Relaxed structures: I41/amd Sn(100) on P4/nmm Ta2Se(001)

6 cells of Sn(100) on 10 of Ta2Se(001), with [01-1] along [100]; the film is strained by +3.3% and −1.7% in the plane and −0.2% along its normal. The learned potential PET-MAD placed the film on the substrate, for up to three pairs of terminations. DFT then relaxed up to 6 Å on each side of the interface, with the rest of the substrate held and the rest of the film rigid, and the same atoms of each slab alone.

The interface (Se40Sn48Ta80), relaxed in r2SCAN+rVV10:
168
Lattice="-6.7328 0 0 -3.3664 -16.832 0 0 0 43.2" pbc="T T F"
Se -6.736 -15.147 7.122
Se -3.369 -15.147 7.122
Se -6.736 -11.78 7.122
Se -3.369 -11.78 7.122
Se -6.735 -8.414 7.122
Se -3.369 -8.414 7.122
Se -6.736 -5.048 7.122
Se -3.369 -5.048 7.122
Se -6.736 -1.681 7.122
Se -3.369 -1.681 7.122
Ta -8.419 -13.469 8.331
Ta -5.053 -13.469 8.331
Ta -8.419 -10.102 8.331
Ta -5.053 -10.102 8.331
Ta -5.053 -6.736 8.331
Ta -1.686 -6.736 8.331
Ta -5.053 -3.37 8.331
Ta -1.686 -3.37 8.331
Ta -5.053 -0.003 8.331
Ta -1.686 -0.003 8.331
Ta -6.732 -15.148 9.933
Ta -3.365 -15.148 9.933
Ta -6.732 -11.782 9.933
Ta -3.365 -11.782 9.933
Ta -6.732 -8.415 9.933
Ta -3.366 -8.415 9.933
Ta -6.732 -5.049 9.933
Ta -3.365 -5.049 9.933
Ta -6.732 -1.683 9.933
Ta -3.365 -1.683 9.933
Ta -8.416 -13.466 11.452
Ta -5.05 -13.466 11.452
Ta -8.416 -10.099 11.452
Ta -5.05 -10.099 11.452
Ta -5.05 -6.733 11.452
Ta -1.683 -6.733 11.452
Ta -5.05 -3.366 11.452
Ta -1.683 -3.366 11.452
Ta -5.05 0 11.452
Ta -1.683 0 11.452
Ta -6.733 -15.149 13.079
Ta -3.366 -15.149 13.079
Ta -6.733 -11.782 13.079
Ta -3.366 -11.782 13.079
Ta -6.733 -8.416 13.079
Ta -3.366 -8.416 13.079
Ta -6.733 -5.05 13.079
Ta -3.366 -5.05 13.079
Ta -6.733 -1.683 13.079
Ta -3.366 -1.683 13.079
Se -8.416 -13.466 14.292
Se -5.05 -13.466 14.292
Se -8.416 -10.099 14.292
Se -5.05 -10.099 14.292
Se -5.05 -6.733 14.292
Se -1.683 -6.733 14.292
Se -5.05 -3.366 14.292
Se -1.683 -3.366 14.292
Se -5.05 0 14.292
Se -1.683 0 14.292
Se -6.733 -15.149 17.069
Se -3.366 -15.149 17.069
Se -6.733 -11.782 17.069
Se -3.366 -11.782 17.069
Se -6.733 -8.416 17.069
Se -3.366 -8.416 17.069
Se -6.733 -5.05 17.069
Se -3.366 -5.05 17.069
Se -6.733 -1.683 17.069
Se -3.366 -1.683 17.069
Ta -8.416 -13.466 18.282
Ta -5.05 -13.466 18.282
Ta -8.416 -10.099 18.282
Ta -5.05 -10.099 18.282
Ta -5.05 -6.733 18.282
Ta -1.683 -6.733 18.282
Ta -5.05 -3.366 18.282
Ta -1.683 -3.366 18.282
Ta -5.05 0 18.282
Ta -1.683 0 18.282
Ta -6.733 -15.149 19.909
Ta -3.366 -15.149 19.909
Ta -6.733 -11.782 19.909
Ta -3.366 -11.782 19.909
Ta -6.733 -8.416 19.909
Ta -3.366 -8.416 19.909
Ta -6.733 -5.05 19.909
Ta -3.366 -5.05 19.909
Ta -6.733 -1.683 19.909
Ta -3.366 -1.683 19.909
Ta -8.417 -13.467 21.434
Ta -5.05 -13.467 21.433
Ta -8.415 -10.1 21.433
Ta -5.049 -10.102 21.433
Ta -5.051 -6.732 21.433
Ta -1.683 -6.73 21.433
Ta -5.049 -3.364 21.434
Ta -1.683 -3.364 21.432
Ta -5.049 0.001 21.433
Ta -1.683 0 21.432
Ta -3.372 -15.15 23.062
Ta -6.743 -15.145 23.066
Ta -6.728 -11.783 23.07
Ta -3.362 -11.782 23.065
Ta -6.732 -8.415 23.064
Ta -3.366 -8.415 23.061
Ta -6.736 -5.047 23.068
Ta -3.37 -5.048 23.064
Ta -6.721 -1.684 23.067
Ta -3.36 -1.68 23.063
Se -8.416 -16.83 24.285
Se -8.421 -13.468 24.293
Se -5.052 -13.47 24.285
Se -8.411 -10.097 24.29
Se -5.044 -10.103 24.29
Se -5.054 -6.732 24.29
Se -1.688 -6.727 24.289
Se -5.043 -3.362 24.294
Se -1.679 -3.36 24.284
Se -1.683 0.001 24.28
Sn -6.157 -15.562 27.363
Sn -9.223 -15.205 27.384
Sn -7.207 -12.252 27.39
Sn -6.227 -4.471 27.411
Sn -4.242 -1.529 27.387
Sn -0.577 -1.163 27.367
Sn -4.219 -12.752 27.456
Sn -2.68 -10.044 27.489
Sn -5.679 -9.457 27.483
Sn -7.763 -7.263 27.491
Sn -4.026 -6.67 27.489
Sn -2.477 -3.957 27.468
Sn -9.44 -15.637 30.297
Sn -5.726 -15.129 30.291
Sn -7.678 -12.823 30.29
Sn -3.959 -12.274 30.344
Sn -5.757 -3.878 30.302
Sn -0.989 -1.581 30.295
Sn -4.005 -1.073 30.297
Sn -6.048 -10.047 30.351
Sn -2.319 -9.468 30.366
Sn -4.381 -7.239 30.366
Sn -7.385 -6.658 30.355
Sn -2.745 -4.438 30.353
Sn -6.074 -15.684 33.268
Sn -9.038 -15.061 33.272
Sn -4.391 -12.878 33.268
Sn -7.355 -12.255 33.272
Sn -2.708 -10.073 33.268
Sn -5.672 -9.45 33.272
Sn -7.757 -7.268 33.268
Sn -3.989 -6.645 33.272
Sn -6.074 -4.462 33.268
Sn -2.305 -3.839 33.272
Sn -4.391 -1.657 33.268
Sn -0.622 -1.034 33.272
Sn -9.407 -15.595 36.185
Sn -5.723 -15.15 36.178
Sn -7.724 -12.789 36.185
Sn -4.04 -12.345 36.178
Sn -6.041 -9.984 36.185
Sn -2.357 -9.54 36.178
Sn -4.358 -7.179 36.185
Sn -7.406 -6.734 36.178
Sn -2.675 -4.373 36.185
Sn -5.723 -3.929 36.178
Sn -0.991 -1.568 36.185
Sn -4.04 -1.123 36.178

The strained slab of I41/amd Sn(100) alone (Sn48), relaxed in r2SCAN+rVV10:
48
Lattice="-6.7328 0 0 -3.3664 -16.832 0 0 0 22.4" pbc="T T F"
Sn -6.051 -15.592 6.817
Sn -9.076 -15.13 6.825
Sn -4.367 -12.788 6.817
Sn -7.393 -12.324 6.825
Sn -2.684 -9.982 6.817
Sn -5.708 -9.519 6.824
Sn -7.733 -7.177 6.817
Sn -4.026 -6.714 6.824
Sn -6.05 -4.372 6.817
Sn -2.342 -3.909 6.824
Sn -4.367 -1.566 6.817
Sn -0.659 -1.102 6.824
Sn -9.415 -15.623 9.713
Sn -5.71 -15.109 9.709
Sn -7.732 -12.817 9.713
Sn -4.027 -12.305 9.708
Sn -6.048 -10.012 9.713
Sn -2.343 -9.5 9.709
Sn -4.364 -7.207 9.712
Sn -7.392 -6.695 9.708
Sn -2.681 -4.402 9.712
Sn -5.708 -3.889 9.708
Sn -0.998 -1.597 9.713
Sn -4.025 -1.083 9.708
Sn -6.077 -15.68 12.656
Sn -9.041 -15.056 12.66
Sn -4.393 -12.874 12.656
Sn -7.358 -12.251 12.66
Sn -2.71 -10.069 12.656
Sn -5.675 -9.446 12.66
Sn -7.76 -7.263 12.656
Sn -3.991 -6.64 12.66
Sn -6.077 -4.458 12.656
Sn -2.308 -3.835 12.66
Sn -4.393 -1.653 12.656
Sn -0.625 -1.03 12.66
Sn -9.41 -15.591 15.573
Sn -5.726 -15.146 15.566
Sn -7.727 -12.785 15.573
Sn -4.043 -12.34 15.566
Sn -6.044 -9.98 15.573
Sn -2.359 -9.535 15.566
Sn -4.36 -7.175 15.573
Sn -7.409 -6.73 15.566
Sn -2.677 -4.369 15.573
Sn -5.726 -3.925 15.566
Sn -0.994 -1.564 15.573
Sn -4.043 -1.119 15.566
